Relaxed structures from a DFT study of these cases:
- (2,4-dimethylpentadienyl)(ethylcyclopentadienyl)ruthenium adsorbed on a full inhibitor layer of bis(dimethylamino)dimethylsilane (bound by SiMe2(NMe2)2 + H* → SiC4H12N* + C2H7N; 2.1 per nm²) on amorphous SiO2 with 4.1 OH per nm²
- the reaction O-H* + Ru(EtCp)(dmpd) → O-Ru(EtCp)* + Hdmpd (Ru(EtCp)(dmpd) = (2,4-dimethylpentadienyl)(ethylcyclopentadienyl)ruthenium) at a full inhibitor layer of bis(dimethylamino)dimethylsilane (bound by SiMe2(NMe2)2 + H* → SiC4H12N* + C2H7N; 2.1 per nm²) on amorphous SiO2 with 4.1 OH per nm²
- the reaction O-[C4H12NSi]* + Ru(EtCp)(dmpd) → O-Ru(EtCp)* + [C4H12NSi]dmpd (Ru(EtCp)(dmpd) = (2,4-dimethylpentadienyl)(ethylcyclopentadienyl)ruthenium) at a full inhibitor layer of bis(dimethylamino)dimethylsilane (bound by SiMe2(NMe2)2 + H* → SiC4H12N* + C2H7N; 2.1 per nm²) on amorphous SiO2 with 4.1 OH per nm²
- (2,4-dimethylpentadienyl)(ethylcyclopentadienyl)ruthenium adsorbed on a full inhibitor layer of bis(dimethylamino)dimethylsilane (bound by SiMe2(NMe2)2 + H* → SiC4H12N* + C2H7N; 2.1 per nm²), less one molecule per cell, on amorphous SiO2 with 4.1 OH per nm²
- the reaction O-H* + Ru(EtCp)(dmpd) → O-Ru(EtCp)* + Hdmpd (Ru(EtCp)(dmpd) = (2,4-dimethylpentadienyl)(ethylcyclopentadienyl)ruthenium) at a full inhibitor layer of bis(dimethylamino)dimethylsilane (bound by SiMe2(NMe2)2 + H* → SiC4H12N* + C2H7N; 2.1 per nm²), less one molecule per cell, on amorphous SiO2 with 4.1 OH per nm²
- the reaction O-[C4H12NSi]* + Ru(EtCp)(dmpd) → O-Ru(EtCp)* + [C4H12NSi]dmpd (Ru(EtCp)(dmpd) = (2,4-dimethylpentadienyl)(ethylcyclopentadienyl)ruthenium) at a full inhibitor layer of bis(dimethylamino)dimethylsilane (bound by SiMe2(NMe2)2 + H* → SiC4H12N* + C2H7N; 2.1 per nm²), less one molecule per cell, on amorphous SiO2 with 4.1 OH per nm²

They can include metastable forms and reference structures, such as a clean host or a free molecule. Learned potentials proposed many of the starting structures, and made any amorphous part.

A slab (C8H34N2O60Si31), relaxed in r2SCAN+rVV10 with the first 34 atoms held:
135
Lattice="12.0481 0 0 -0.1842 12.0409 0 0 0 27.5" pbc="T T F"
H 6.495 8.504 6
H 1.397 2.37 6.221
H 5.891 4.253 6.189
H 11.44 11.547 6.235
O 0.269 11.591 6.618
O 0.771 2.226 6.933
O 8.161 3.645 7.092
H 10.633 4.226 7.212
Si 6.606 3.958 7.436
Si 6.571 8.685 7.449
Si 0.771 0.764 7.654
O 7.192 10.182 7.743
H 2.94 4.14 7.884
Si 9.444 3.98 8.027
O 5.941 2.668 8.148
O 7.549 7.546 8.092
O 5.076 8.57 8.086
O 2.237 0.405 8.21
O 6.488 5.182 8.481
O 9.145 0.083 8.704
O 11.695 0.874 8.784
O 9.067 5.368 8.81
O 3.884 10.753 8.875
O 9.703 2.679 8.951
Si 7.654 6.183 8.968
Si 7.948 10.878 9
Si 3.326 0.06 9.347
Si 10.2 1.178 9.301
Si 4.285 9.267 9.312
O 8.806 9.659 9.647
O 2.968 8.441 9.835
O 6.863 11.426 10.101
O 5.329 9.28 10.562
O 2.308 11.819 10.685
Si 3.023 4.294 9.33
O 3.014 5.889 9.472
O 4.472 1.164 9.661
Si 5.367 2.512 9.663
O 4.393 3.747 9.991
O 1.816 3.58 10.145
O 7.314 6.456 10.522
Si 2.849 7.024 10.578
O 6.558 2.618 10.774
O 10.342 1.078 10.899
Si 9.189 9.483 11.222
O 1.402 6.798 11.28
O 11.739 3.261 11.53
O 10.658 10.034 11.524
O 4.129 7.036 11.588
Si 1.309 3.307 11.661
O 9.011 7.968 11.731
Si 7.089 11.488 11.708
O 9.061 3.16 11.834
Si 10.485 2.326 11.917
Si 4.968 8.403 11.921
O 7.971 0.852 12.036
Si 7.6 2.415 11.996
Si 7.665 7.091 11.962
Si 2.003 0.28 12.142
O 8.142 10.343 12.108
O 1.961 1.918 12.221
O 0.318 11.809 12.365
O 6.407 7.971 12.515
O 1.702 4.577 12.624
Si 1.169 6.122 12.742
O 5.845 11.356 12.73
Si 11.402 10.616 12.838
O 3.991 9.262 12.871
O 7.973 5.973 13.063
O 2.746 11.61 13.267
O 10.765 1.819 13.404
O 11.711 6.117 13.352
O 0.217 9.357 13.373
O 7.059 2.776 13.474
H 9.302 3.871 13.575
O 1.935 7.18 13.727
O 10.345 11.263 13.905
Si 3.368 10.279 13.971
Si 1.138 8.471 14.372
H 7.969 10.355 14.397
Si 5.947 11.322 14.389
Si 10.311 0.739 14.53
O 9.295 4.223 14.476
Si 8.582 5.679 14.534
O 8.753 1.08 14.824
Si 7.36 1.924 14.862
Si 11.312 6.457 14.92
O 9.725 6.77 14.944
O 2.28 9.488 14.889
O 7.134 10.339 14.877
O 4.558 10.728 14.949
O 6.222 0.78 14.953
H 1.472 2.837 15.062
H 4.606 6.533 15.21
H 5.533 8.033 15.175
H 2.52 4.229 15.346
O 0.101 7.78 15.415
O 7.442 5.642 15.66
O 11.235 0.846 15.827
C 1.899 3.476 15.839
C 5.127 7.262 15.835
O 11.677 5.224 15.869
H 7.286 3.823 16.035
O 7.19 2.865 16.15
H 11.326 1.726 16.305
H 2.563 2.86 16.449
H 4.398 7.744 16.489
H 7.919 8.537 16.745
Si 0.554 4.275 16.829
Si 6.539 6.516 16.778
H 9.735 4.019 17.048
H 4.125 5.079 17.073
N 11.541 3.011 17.428
H 5.016 3.604 17.492
C 7.672 7.791 17.503
C 10.18 3.388 17.816
C 4.787 4.629 17.813
H 1.826 6.138 17.835
H 9.56 2.492 17.908
H 8.612 7.361 17.859
N 5.987 5.428 17.973
H 1.119 1.879 18.16
C 1.187 5.337 18.217
H 7.195 8.309 18.338
C 0.108 2.162 18.457
H 11.576 1.244 18.572
H 7.206 3.863 18.725
H 0.356 5.808 18.749
H 10.157 3.919 18.779
H 4.239 4.575 18.762
H 1.771 4.766 18.941
C 6.88 4.881 18.979
H 7.766 5.507 19.089
H 0.155 2.666 19.431
H 6.378 4.838 19.954

A slab (C8H34N2O60Si31), relaxed in r2SCAN+rVV10 with the first 34 atoms held:
135
Lattice="12.0481 0 0 -0.1842 12.0409 0 0 0 27.5" pbc="T T F"
H 6.495 8.504 6
H 1.397 2.37 6.221
H 5.891 4.253 6.189
H 11.44 11.547 6.235
O 0.269 11.591 6.618
O 0.771 2.226 6.933
O 8.161 3.645 7.092
H 10.633 4.226 7.212
Si 6.606 3.958 7.436
Si 6.571 8.685 7.449
Si 0.771 0.764 7.654
O 7.192 10.182 7.743
H 2.94 4.14 7.884
Si 9.444 3.98 8.027
O 5.941 2.668 8.148
O 7.549 7.546 8.092
O 5.076 8.57 8.086
O 2.237 0.405 8.21
O 6.488 5.182 8.481
O 9.145 0.083 8.704
O 11.695 0.874 8.784
O 9.067 5.368 8.81
O 3.884 10.753 8.875
O 9.703 2.679 8.951
Si 7.654 6.183 8.968
Si 7.948 10.878 9
Si 3.326 0.06 9.347
Si 10.2 1.178 9.301
Si 4.285 9.267 9.312
O 8.806 9.659 9.647
O 2.968 8.441 9.835
O 6.863 11.426 10.101
O 5.329 9.28 10.562
O 2.308 11.819 10.685
Si 3.022 4.295 9.33
O 3.017 5.889 9.471
O 4.473 1.163 9.661
Si 5.367 2.512 9.663
O 4.392 3.746 9.992
O 1.814 3.583 10.144
O 7.315 6.456 10.523
Si 2.85 7.024 10.578
O 6.557 2.618 10.776
O 10.341 1.078 10.899
Si 9.188 9.484 11.222
O 1.402 6.797 11.278
O 11.738 3.261 11.529
O 10.657 10.036 11.523
O 4.129 7.036 11.588
Si 1.308 3.308 11.66
O 9.01 7.969 11.732
Si 7.088 11.489 11.708
O 9.06 3.161 11.835
Si 10.484 2.326 11.917
Si 4.968 8.403 11.92
O 7.971 0.852 12.036
Si 7.599 2.415 11.998
Si 7.665 7.091 11.962
Si 2.003 0.281 12.141
O 8.141 10.343 12.109
O 1.962 1.919 12.218
O 0.317 11.812 12.363
O 6.406 7.97 12.516
O 1.7 4.579 12.624
Si 1.167 6.123 12.739
O 5.844 11.358 12.729
Si 11.403 10.618 12.836
O 3.99 9.262 12.87
O 7.973 5.972 13.063
O 11.707 6.121 13.346
O 2.745 11.611 13.267
O 10.764 1.819 13.403
O 0.221 9.357 13.365
O 7.059 2.773 13.477
H 9.302 3.864 13.58
O 1.934 7.179 13.725
O 10.349 11.264 13.906
Si 3.367 10.28 13.969
Si 1.137 8.471 14.368
H 7.958 10.334 14.368
Si 5.947 11.321 14.388
Si 10.313 0.738 14.531
O 9.296 4.222 14.478
Si 8.58 5.676 14.534
O 8.754 1.078 14.824
Si 7.361 1.921 14.866
Si 11.312 6.458 14.915
O 9.724 6.765 14.946
O 2.279 9.488 14.887
O 7.137 10.34 14.872
O 4.558 10.726 14.948
O 6.222 0.777 14.956
H 1.491 2.831 15.062
H 4.567 6.415 15.229
H 5.432 7.95 15.154
H 2.535 4.229 15.328
O 0.095 7.785 15.409
O 7.437 5.637 15.657
O 11.236 0.851 15.827
C 1.917 3.48 15.83
C 5.067 7.175 15.834
O 11.69 5.225 15.858
H 7.292 3.818 16.043
O 7.194 2.859 16.155
H 11.332 1.731 16.301
H 2.583 2.874 16.448
H 4.327 7.64 16.49
H 7.825 8.569 16.672
Si 0.571 4.281 16.819
Si 6.519 6.502 16.769
H 9.753 4.018 17.032
H 4.138 5.016 17.166
N 11.561 3.019 17.423
C 7.623 7.828 17.448
H 5.068 3.571 17.6
C 10.2 3.4 17.808
H 1.829 6.161 17.811
H 8.584 7.439 17.789
H 9.582 2.504 17.914
C 4.831 4.601 17.897
N 6.021 5.423 17.996
H 1.136 1.886 18.159
C 1.21 5.349 18.201
H 7.145 8.344 18.284
C 0.124 2.17 18.452
H 11.592 1.251 18.563
H 0.38 5.804 18.748
H 7.285 3.901 18.756
H 10.176 3.944 18.762
H 4.314 4.565 18.865
H 1.815 4.784 18.913
C 6.953 4.922 18.989
H 7.834 5.563 19.048
H 0.168 2.671 19.428
H 6.486 4.904 19.981

A slab (C22H54N2O60RuSi31), relaxed in r2SCAN+rVV10 with the first 34 atoms held:
170
Lattice="12.0481 0 0 -0.1842 12.0409 0 0 0 30" pbc="T T F"
H 6.495 8.504 6
H 1.397 2.37 6.221
H 5.891 4.253 6.189
H 11.44 11.547 6.236
O 0.269 11.591 6.618
O 0.771 2.226 6.933
O 8.161 3.645 7.092
H 10.633 4.226 7.212
Si 6.606 3.958 7.436
Si 6.571 8.685 7.449
Si 0.771 0.764 7.654
O 7.192 10.182 7.744
H 2.94 4.14 7.884
Si 9.444 3.98 8.027
O 5.941 2.668 8.148
O 7.549 7.546 8.092
O 5.076 8.57 8.086
O 2.237 0.405 8.21
O 6.488 5.182 8.481
O 9.145 0.083 8.704
O 11.695 0.874 8.784
O 9.067 5.368 8.81
O 3.884 10.753 8.875
O 9.703 2.679 8.951
Si 7.654 6.183 8.968
Si 7.948 10.878 9.001
Si 3.326 0.06 9.346
Si 10.2 1.178 9.301
Si 4.285 9.267 9.312
O 8.806 9.659 9.647
O 2.968 8.441 9.835
O 6.863 11.426 10.101
O 5.329 9.28 10.562
O 2.308 11.819 10.685
Si 3.021 4.298 9.333
O 3.017 5.894 9.471
O 4.474 1.164 9.663
Si 5.369 2.514 9.664
O 4.391 3.747 9.992
O 1.814 3.6 10.159
O 7.309 6.463 10.517
Si 2.838 7.024 10.58
O 6.568 2.636 10.764
O 10.332 1.072 10.903
Si 9.184 9.486 11.223
O 1.388 6.787 11.277
O 11.747 3.225 11.536
O 10.658 10.036 11.499
O 4.118 7.039 11.592
Si 1.311 3.306 11.674
O 9.006 7.972 11.74
Si 7.09 11.499 11.706
O 9.08 3.159 11.848
Si 10.491 2.302 11.948
Si 4.969 8.401 11.915
O 7.961 0.866 12.031
Si 7.613 2.434 11.988
Si 7.664 7.086 11.957
Si 2.002 0.297 12.134
O 8.137 10.347 12.108
O 2.006 1.932 12.221
O 0.294 11.88 12.315
O 6.402 7.957 12.519
O 1.665 4.579 12.649
Si 1.122 6.117 12.74
O 5.84 11.373 12.725
Si 11.395 10.673 12.791
O 4.006 9.269 12.866
O 7.955 5.939 13.037
O 11.653 6.134 13.338
O 0.284 9.452 13.31
O 2.711 11.596 13.269
O 10.766 1.838 13.452
O 7.051 2.803 13.459
H 9.43 3.855 13.741
H 4.889 5.582 13.67
O 1.888 7.178 13.72
O 10.325 11.299 13.844
Si 3.37 10.279 13.96
Si 1.124 8.504 14.319
H 7.981 10.454 14.412
Si 5.936 11.36 14.38
H 4.93 4.041 14.517
Si 8.511 5.696 14.538
Si 10.316 0.75 14.594
O 9.249 4.249 14.603
C 4.699 5.101 14.633
O 8.722 1.076 14.786
Si 7.352 1.939 14.834
H 3.629 5.199 14.833
O 6.181 0.824 14.94
Si 11.236 6.544 14.887
O 9.639 6.819 14.912
O 2.315 9.441 14.873
O 7.147 10.42 14.894
O 4.55 10.754 14.94
H 5.826 8.211 15.118
O 0.006 7.897 15.325
O 7.337 5.685 15.632
H 11.224 10.437 15.844
O 11.153 0.865 15.92
O 11.666 5.39 15.907
H 0.888 11.144 15.851
Si 5.701 5.91 15.965
C 5.454 7.742 16.031
O 7.179 2.858 16.143
H 7.415 3.793 16.084
H 4.395 7.989 16.134
H 1.569 0.744 16.215
H 9.618 9.727 16.326
C 10.547 10.193 16.642
C 1.38 11.761 16.59
H 1.816 3.355 16.663
H 4.274 3.548 16.731
H 2.42 11.424 16.678
H 2.411 6.319 16.826
H 5.988 8.216 16.857
H 0.219 2.706 17.044
H 9.42 2.508 17.235
H 7.838 0.344 17.326
H 9.531 5.021 17.26
C 0.972 3.438 17.354
Si 0.315 5.163 17.379
N 5.362 5.182 17.475
C 4.673 3.924 17.672
C 1.706 6.372 17.661
H 1.347 7.401 17.736
Ru 10.548 12.012 17.816
C 11.013 9.885 17.934
C 8.618 0.593 18.027
C 9.426 1.768 18.019
C 0.753 11.715 17.95
H 5.346 3.155 18.072
H 1.334 3.165 18.347
C 9.711 5.244 18.31
H 3.836 4.048 18.373
H 2.187 1.341 18.507
H 6.471 6.626 18.525
H 9.253 8.786 18.481
C 0.026 10.64 18.521
N 11.126 5.438 18.553
H 2.281 6.139 18.561
H 9.138 6.146 18.565
H 10.762 7.888 18.589
C 5.942 5.688 18.701
C 10.302 8.866 18.772
H 9.303 4.418 18.908
C 1.773 0.441 18.955
C 10.315 1.746 19.12
H 6.659 4.974 19.131
C 8.857 11.857 19.146
H 2.437 11.862 19.269
H 11.045 2.504 19.359
H 5.168 5.876 19.458
H 8.439 10.91 19.455
H 0.128 10.503 19.597
C 10.094 0.519 19.831
H 1.214 0.722 19.848
H 10.365 9.079 19.84
C 11.439 5.569 19.959
H 0.457 5.747 20.105
H 10.897 6.413 20.408
H 11.163 4.67 20.532
C 10.662 0.149 21.163
H 11.701 0.48 21.235
H 10.484 11.101 21.271
H 9.846 1.862 22.215
H 8.808 0.439 22.258
C 9.846 0.774 22.297
H 10.258 0.504 23.271

A slab (C15H42N2O60RuSi31), relaxed in r2SCAN+rVV10 with the first 34 atoms held:
151
Lattice="12.0481 0 0 -0.1842 12.0409 0 0 0 30" pbc="T T F"
H 6.495 8.504 6
H 1.397 2.37 6.221
H 5.891 4.253 6.189
H 11.44 11.547 6.235
O 0.269 11.591 6.618
O 0.771 2.226 6.933
O 8.161 3.645 7.092
H 10.633 4.226 7.212
Si 6.606 3.958 7.436
Si 6.571 8.685 7.449
Si 0.771 0.764 7.654
O 7.192 10.182 7.744
H 2.94 4.14 7.884
Si 9.444 3.98 8.027
O 5.941 2.668 8.148
O 7.549 7.546 8.092
O 5.076 8.57 8.086
O 2.237 0.405 8.21
O 6.488 5.182 8.481
O 9.145 0.083 8.704
O 11.695 0.874 8.784
O 9.067 5.368 8.81
O 3.884 10.753 8.875
O 9.703 2.679 8.951
Si 7.654 6.183 8.968
Si 7.948 10.878 9.001
Si 3.326 0.06 9.346
Si 10.2 1.178 9.301
Si 4.285 9.267 9.312
O 8.806 9.659 9.647
O 2.968 8.441 9.835
O 6.863 11.426 10.101
O 5.329 9.28 10.562
O 2.308 11.819 10.685
Si 3.024 4.299 9.335
O 3.031 5.895 9.468
O 4.475 1.161 9.66
Si 5.369 2.509 9.666
O 4.393 3.743 9.994
O 1.813 3.61 10.166
O 7.316 6.457 10.524
Si 2.852 7.024 10.579
O 6.554 2.605 10.791
O 10.333 1.068 10.899
Si 9.191 9.475 11.216
O 1.409 6.794 11.28
O 11.742 3.231 11.547
O 10.672 10.021 11.465
O 4.132 7.039 11.589
Si 1.31 3.318 11.682
O 9.011 7.965 11.739
Si 7.092 11.482 11.706
O 9.066 3.151 11.832
Si 10.484 2.306 11.929
Si 4.966 8.407 11.922
Si 7.609 2.405 12.005
Si 7.664 7.088 11.967
Si 2.005 0.298 12.135
O 7.978 0.841 12.06
O 8.146 10.337 12.102
O 1.991 1.934 12.221
O 0.302 11.86 12.321
O 6.403 7.969 12.518
O 1.659 4.589 12.656
Si 1.133 6.137 12.744
O 5.832 11.363 12.711
Si 11.421 10.626 12.764
O 3.986 9.262 12.874
O 7.954 5.965 13.069
O 11.652 6.194 13.293
O 0.296 9.401 13.271
O 2.726 11.609 13.265
O 10.727 1.801 13.426
O 7.1 2.757 13.499
H 9.319 3.875 13.585
H 4.931 5.624 13.722
O 1.901 7.183 13.743
O 10.338 11.236 13.818
Si 3.354 10.282 13.968
Si 1.12 8.503 14.34
H 7.984 10.413 14.404
Si 5.929 11.331 14.367
Si 10.339 0.68 14.528
H 4.912 4.069 14.545
O 9.284 4.216 14.488
Si 8.543 5.661 14.551
C 4.722 5.136 14.677
O 7.129 10.363 14.846
O 6.194 0.788 14.943
O 8.746 1 14.918
Si 7.361 1.899 14.885
H 3.656 5.27 14.881
Si 11.284 6.509 14.879
O 2.274 9.491 14.893
O 4.549 10.736 14.939
O 9.683 6.748 14.971
H 5.929 8.198 15.214
O 0.001 7.895 15.342
O 7.383 5.607 15.658
O 11.84 5.303 15.757
O 11.055 0.749 15.931
Si 5.757 5.882 16.022
H 1.881 3.256 16.146
H 7.442 3.76 16.134
C 5.579 7.72 16.131
O 7.228 2.816 16.19
H 4.535 8.003 16.285
H 8.562 9.052 16.505
H 0.386 2.431 16.596
H 4.232 3.568 16.747
H 9.905 3.772 16.72
H 10.281 9.297 16.777
C 1.121 3.171 16.928
H 6.163 8.148 16.949
Ru 9.43 0.394 17.14
Si 0.322 4.811 17.247
H 2.361 6.174 17.237
C 9.311 9.236 17.279
N 5.41 5.129 17.514
H 6.854 10.907 17.486
C 4.67 3.896 17.687
H 1.607 2.779 17.824
C 9.844 3.95 17.795
H 9.528 7.129 17.774
C 1.519 6.063 17.927
H 8.897 4.468 18
C 9.016 10.535 17.952
C 7.745 11.219 18.011
H 5.317 3.088 18.05
H 1.054 7.044 18.051
N 10.97 4.744 18.242
H 9.793 2.964 18.287
C 9.33 8.077 18.279
H 3.856 4.035 18.409
H 6.597 6.496 18.584
C 6.012 5.59 18.748
C 9.946 11.308 18.741
C 8.074 0.359 18.79
H 8.375 7.999 18.804
H 1.937 5.756 18.889
H 10.993 11.08 18.883
H 7.311 1.1 18.975
H 10.107 8.225 19.032
C 9.441 0.418 19.235
H 6.686 4.831 19.172
H 5.247 5.813 19.504
C 10.934 5.04 19.655
H 9.879 1.209 19.826
H 10.01 5.574 19.911
H 11.773 5.676 19.939
H 10.969 4.131 20.275

A slab (C8H34N2O60Si31), relaxed in r2SCAN+rVV10 with the first 34 atoms held:
135
Lattice="12.0481 0 0 -0.1842 12.0409 0 0 0 27.5" pbc="T T F"
H 6.495 8.504 6
H 1.397 2.37 6.221
H 5.891 4.253 6.189
H 11.44 11.547 6.235
O 0.269 11.591 6.618
O 0.771 2.226 6.933
O 8.161 3.645 7.092
H 10.633 4.226 7.212
Si 6.606 3.958 7.436
Si 6.571 8.685 7.449
Si 0.771 0.764 7.654
O 7.192 10.182 7.743
H 2.94 4.14 7.884
Si 9.444 3.98 8.027
O 5.941 2.668 8.148
O 7.549 7.546 8.092
O 5.076 8.57 8.086
O 2.237 0.405 8.21
O 6.488 5.182 8.481
O 9.145 0.083 8.704
O 11.695 0.874 8.784
O 9.067 5.368 8.81
O 3.884 10.753 8.875
O 9.703 2.679 8.951
Si 7.654 6.183 8.968
Si 7.948 10.878 9
Si 3.326 0.06 9.347
Si 10.2 1.178 9.301
Si 4.285 9.267 9.312
O 8.806 9.659 9.647
O 2.968 8.441 9.835
O 6.863 11.426 10.101
O 5.329 9.28 10.562
O 2.308 11.819 10.685
Si 3.018 4.295 9.33
O 3.009 5.89 9.473
O 4.473 1.164 9.662
Si 5.365 2.515 9.663
O 4.389 3.748 9.991
O 1.811 3.582 10.145
O 7.319 6.454 10.525
Si 2.846 7.025 10.579
O 6.557 2.633 10.774
O 10.342 1.075 10.899
Si 9.187 9.486 11.224
O 1.4 6.802 11.282
O 11.741 3.253 11.538
O 10.658 10.033 11.521
O 4.129 7.037 11.585
Si 1.311 3.306 11.663
O 9.009 7.972 11.736
Si 7.086 11.492 11.708
O 9.069 3.159 11.837
Si 10.489 2.317 11.923
Si 4.967 8.404 11.92
O 7.966 0.859 12.02
Si 7.603 2.422 11.991
Si 7.668 7.09 11.965
Si 2.003 0.281 12.14
O 8.143 10.35 12.109
O 1.97 1.918 12.217
O 0.315 11.815 12.354
O 6.403 7.964 12.516
O 1.697 4.58 12.623
Si 1.159 6.122 12.742
O 5.84 11.366 12.727
Si 11.415 10.61 12.829
O 3.993 9.258 12.878
O 7.969 5.973 13.071
O 11.698 6.123 13.343
O 0.243 9.354 13.346
O 2.736 11.603 13.267
O 10.77 1.803 13.408
O 7.068 2.782 13.474
H 9.305 3.864 13.573
H 5.118 5.557 13.67
O 1.93 7.169 13.734
O 10.374 11.246 13.917
Si 3.364 10.277 13.973
Si 1.135 8.466 14.37
H 7.98 10.414 14.431
Si 5.936 11.342 14.388
Si 10.303 0.718 14.526
O 9.308 4.215 14.474
Si 8.567 5.661 14.546
H 4.855 4.063 14.558
C 4.783 5.149 14.627
H 3.732 5.427 14.738
O 8.729 1.018 14.758
Si 7.371 1.905 14.847
O 6.188 0.808 14.943
H 1.003 2.648 14.886
Si 11.304 6.45 14.918
O 2.281 9.478 14.893
O 7.133 10.384 14.886
O 4.55 10.74 14.947
O 9.713 6.74 14.973
H 2.38 3.719 15.166
H 5.94 8.181 15.187
O 0.077 7.79 15.4
C 1.61 3.125 15.659
O 7.419 5.599 15.665
O 11.163 0.859 15.862
O 11.716 5.223 15.851
Si 5.789 5.873 16.005
H 7.5 3.752 16.102
C 5.587 7.707 16.105
H 2.11 2.329 16.215
O 7.279 2.812 16.163
H 4.536 7.973 16.24
H 11.178 1.734 16.352
H 4.325 3.499 16.726
Si 0.524 4.155 16.748
H 6.153 8.162 16.92
H 9.713 4.263 17.099
N 11.398 3.064 17.468
N 5.42 5.119 17.494
H 2.28 5.682 17.593
C 4.793 3.822 17.655
H 5.517 3.053 17.947
C 10.1 3.604 17.873
H 9.385 2.789 18.009
C 1.443 5.132 18.034
H 0.872 1.805 18.219
H 4.017 3.873 18.428
C 11.947 2.199 18.518
H 0.776 5.86 18.503
H 6.539 6.538 18.574
H 11.284 1.346 18.679
C 6.065 5.566 18.714
H 10.163 4.166 18.815
H 1.852 4.495 18.821
H 6.84 4.858 19.042
H 0.015 2.731 19.472
H 5.336 5.66 19.528

A slab (C22H54N2O60RuSi31), relaxed in r2SCAN+rVV10 with the first 34 atoms held:
170
Lattice="12.0481 0 0 -0.1842 12.0409 0 0 0 30" pbc="T T F"
H 6.495 8.504 6
H 1.397 2.37 6.221
H 5.891 4.253 6.189
H 11.44 11.547 6.235
O 0.269 11.591 6.618
O 0.771 2.226 6.933
O 8.161 3.645 7.092
H 10.633 4.226 7.212
Si 6.606 3.958 7.436
Si 6.571 8.685 7.449
Si 0.771 0.764 7.654
O 7.192 10.182 7.744
H 2.94 4.14 7.884
Si 9.444 3.98 8.027
O 5.941 2.668 8.148
O 7.549 7.546 8.092
O 5.076 8.57 8.086
O 2.237 0.405 8.21
O 6.488 5.182 8.481
O 9.145 0.083 8.704
O 11.695 0.874 8.784
O 9.067 5.368 8.81
O 3.884 10.753 8.875
O 9.703 2.679 8.951
Si 7.654 6.183 8.968
Si 7.948 10.878 9.001
Si 3.326 0.06 9.346
Si 10.2 1.178 9.301
Si 4.285 9.267 9.312
O 8.806 9.659 9.647
O 2.968 8.441 9.835
O 6.863 11.426 10.101
O 5.329 9.28 10.562
O 2.308 11.819 10.685
Si 3.019 4.303 9.327
O 3.032 5.897 9.473
O 4.471 1.164 9.664
Si 5.36 2.516 9.657
O 4.379 3.743 9.992
O 1.801 3.606 10.136
O 7.31 6.466 10.518
Si 2.859 7.028 10.581
O 6.558 2.659 10.748
O 10.333 1.071 10.899
Si 9.217 9.486 11.21
O 1.406 6.801 11.271
O 11.736 3.262 11.518
O 10.696 10.027 11.49
O 4.132 7.05 11.599
Si 1.303 3.318 11.65
O 9.03 7.969 11.722
Si 7.1 11.459 11.741
O 9.064 3.164 11.809
Si 10.481 2.329 11.903
Si 7.677 7.106 11.948
Si 4.974 8.42 11.929
O 7.912 0.869 12.02
Si 7.593 2.436 11.965
Si 1.996 0.298 12.128
O 8.212 10.366 12.095
O 1.969 1.935 12.203
O 0.307 11.841 12.336
O 6.417 7.977 12.511
O 1.688 4.583 12.625
Si 1.156 6.127 12.727
Si 11.412 10.632 12.808
O 3.988 9.271 12.879
O 5.955 11.223 12.859
O 7.975 5.964 13.033
O 11.69 6.13 13.317
O 0.231 9.373 13.341
O 2.72 11.623 13.258
O 10.757 1.828 13.393
O 7.07 2.851 13.434
H 5.299 5.284 13.415
H 9.282 3.808 13.595
O 1.919 7.175 13.727
O 10.386 11.271 13.904
Si 3.362 10.305 13.962
H 3.805 5.329 14.336
Si 1.124 8.478 14.349
H 4.854 3.901 14.401
C 4.843 4.991 14.363
Si 10.255 0.736 14.488
O 9.297 4.201 14.478
Si 8.552 5.643 14.506
Si 5.973 11.337 14.543
O 8.694 1.071 14.72
O 6.1 0.9 14.848
Si 7.326 1.943 14.793
H 1.068 2.643 14.922
Si 11.302 6.447 14.89
O 9.706 6.706 14.947
H 5.898 8.12 14.948
O 2.267 9.491 14.874
O 4.494 10.791 14.97
H 2.42 3.742 15.227
O 7.076 10.565 15.35
O 0.06 7.796 15.378
H 9.498 9.183 15.395
O 7.377 5.623 15.612
C 1.647 3.138 15.705
H 4.315 7.828 15.681
O 11.122 0.907 15.831
O 11.733 5.227 15.826
Si 5.698 5.816 15.783
C 5.387 7.639 15.784
H 7.521 3.778 16.05
O 7.248 2.854 16.116
H 11.127 1.789 16.297
H 2.15 2.36 16.283
H 4.59 3.256 16.523
C 9.41 9.235 16.467
H 3.949 0.049 16.737
Si 0.529 4.178 16.75
H 5.732 8.165 16.677
H 8.202 7.437 16.939
H 10.443 11.18 16.933
H 6.398 0.519 17.103
H 9.754 4.395 17.143
H 2.989 9.441 17.161
N 5.181 5.135 17.271
C 8.684 8.343 17.271
C 9.849 10.343 17.268
Ru 7.729 10.352 17.322
N 11.383 3.106 17.463
C 4.767 3.757 17.472
H 2.273 5.712 17.589
C 7.14 0.272 17.846
C 3.791 12.016 17.827
C 10.1 3.671 17.88
H 7.879 1.046 18.024
H 9.348 2.88 17.95
H 5.533 3.179 18.005
C 1.427 5.181 18.036
H 3.842 3.724 18.06
H 2.942 0.077 18.172
H 4.564 0.805 18.213
H 0.805 1.769 18.17
C 3.334 9.565 18.191
C 4.316 10.687 18.266
H 5.731 6.836 18.369
C 11.898 2.193 18.484
C 5.45 5.795 18.531
H 0.756 5.926 18.472
H 3.756 8.62 18.533
H 11.199 1.361 18.624
C 8.648 8.874 18.615
C 9.407 10.089 18.606
H 1.819 4.564 18.847
H 2.443 9.792 18.787
C 5.554 10.472 18.783
H 10.172 4.168 18.858
C 6.675 11.407 18.891
H 6.262 5.304 19.088
H 8.777 6.169 19.12
H 4.559 5.785 19.173
H 5.71 9.505 19.26
H -0.014 2.691 19.454
H 9.615 10.707 19.466
H 7.086 7.902 19.717
C 8.152 8.126 19.812
C 8.917 6.812 19.99
H 9.988 6.994 20.1
H 8.362 0.147 20.228
C 7.246 11.622 20.266
H 8.265 8.743 20.705
H 6.713 0.168 20.849
H 7.414 10.69 20.807
H 8.567 6.27 20.871
